Relaxed crystal structures

MgNb2O4 (P-31m), relaxed in r2SCAN:
{"group": "P-31m", "cell": {"a": 5.044, "c": 10.629}, "sites": [["Mg", "2c", "1/3", "2/3", 0], ["Mg", "1b", 0, 0, 0.5], ["Nb", "6k", 0.3325, 0, 0.2499], ["O", "6k", 0.653, 0, 0.1205], ["O", "6k", 0.6795, 0, 0.3692]]}

MgNb2O4 (Pbcm), relaxed in r2SCAN:
{"group": "Pbcm", "cell": {"a": 5.801, "b": 5.038, "c": 10.685}, "sites": [["Mg", "4c", 0.157, 0.25, 0], ["Nb", "4d", 0.1281, 0.5889, 0.25], ["Nb", "4d", 0.6227, 0.5793, 0.25], ["O", "8e", 0.1138, 0.9273, 0.1222], ["O", "8e", 0.6306, 0.9091, 0.1303]]}

Pb3Mg2O8 (C2/m), relaxed in HSEsol:
{"group": "C2/m", "cell": {"a": 10.75, "b": 6.23, "c": 6.007, "beta": 121.37}, "sites": [["Pb", "2a", 0, 0, 0], ["Pb", "4i", 0.3785, 0, 0.1075], ["Mg", "4f", 0.25, 0.25, 0.5], ["O", "8j", 0.9788, 0.2468, 0.7403], ["O", "4i", 0.2404, 0, 0.2541], ["O", "4i", 0.2463, 0, 0.721]]}

PbMg2O4 (P4122), relaxed in HSEsol:
{"group": "P4_122", "cell": {"a": 6.176, "c": 8.747}, "sites": [["Mg", "4a", 0, 0.2272, 0], ["Pb", "4b", 0.5, 0.2268, 0], ["Mg", "4c", 0.2513, 0.2513, 0.375], ["O", "8d", 0.9957, 0.7559, 0.2618], ["O", "8d", 0.524, 0.2471, 0.2467]]}

PbMg2O4 (Imma), relaxed in HSEsol:
{"group": "Imma", "cell": {"a": 6.077, "b": 12.431, "c": 8.678}, "sites": [["Mg", "4a", 0, 0, 0], ["Mg", "4e", 0, 0.25, 0.9943], ["Mg", "8g", 0.25, 0.1361, 0.25], ["Pb", "8h", 0, 0.1119, 0.6226], ["O", "4e", 0, 0.25, 0.2307], ["O", "4e", 0, 0.25, 0.757], ["O", "8h", 0, 0.0186, 0.2381], ["O", "16j", 0.2255, 0.1236, 0.0083]]}

PbMg2O4 (Pmma), relaxed in r2SCAN:
{"group": "Pmma", "cell": {"a": 6.162, "b": 9.36, "c": 8.735}, "sites": [["Mg", "4k", 0.25, 0.1661, 0.7546], ["Mg", "2f", 0.25, 0.5, 0.7437], ["Mg", "4g", 0, 0.346, 0], ["Mg", "2c", 0, 0, 0.5], ["Pb", "4k", 0.25, 0.3164, 0.3663], ["Pb", "2e", 0.25, 0, 0.117], ["O", "2f", 0.25, 0.5, 0.9824], ["O", "2f", 0.25, 0.5, 0.5059], ["O", "4k", 0.25, 0.1877, 0.9914], ["O", "4k", 0.25, 0.1466, 0.5159], ["O", "8l", 0.472, 0.3321, 0.7614], ["O", "4i", 0.4779, 0, 0.7409]]}

PbMg2O4 (Imma), relaxed in r2SCAN:
{"group": "Imma", "cell": {"a": 6.163, "b": 24.894, "c": 8.742}, "sites": [["Mg", "4a", 0, 0, 0], ["Mg", "8h", 0, 0.1246, 0.0041], ["Mg", "4e", 0, 0.25, 0.9939], ["Mg", "8g", 0.25, 0.1922, 0.25], ["Mg", "8g", 0.25, 0.9391, 0.25], ["Pb", "8h", 0, 0.1809, 0.6173], ["Pb", "8h", 0, 0.0633, 0.3715], ["O", "4e", 0, 0.25, 0.232], ["O", "4e", 0, 0.25, 0.7564], ["O", "8h", 0, 0.1328, 0.2414], ["O", "8h", 0, 0.1165, 0.7653], ["O", "8h", 0, 0.9947, 0.2367], ["O", "16j", 0.2225, 0.1869, 0.011], ["O", "16j", 0.2268, 0.0625, 0.9891]]}
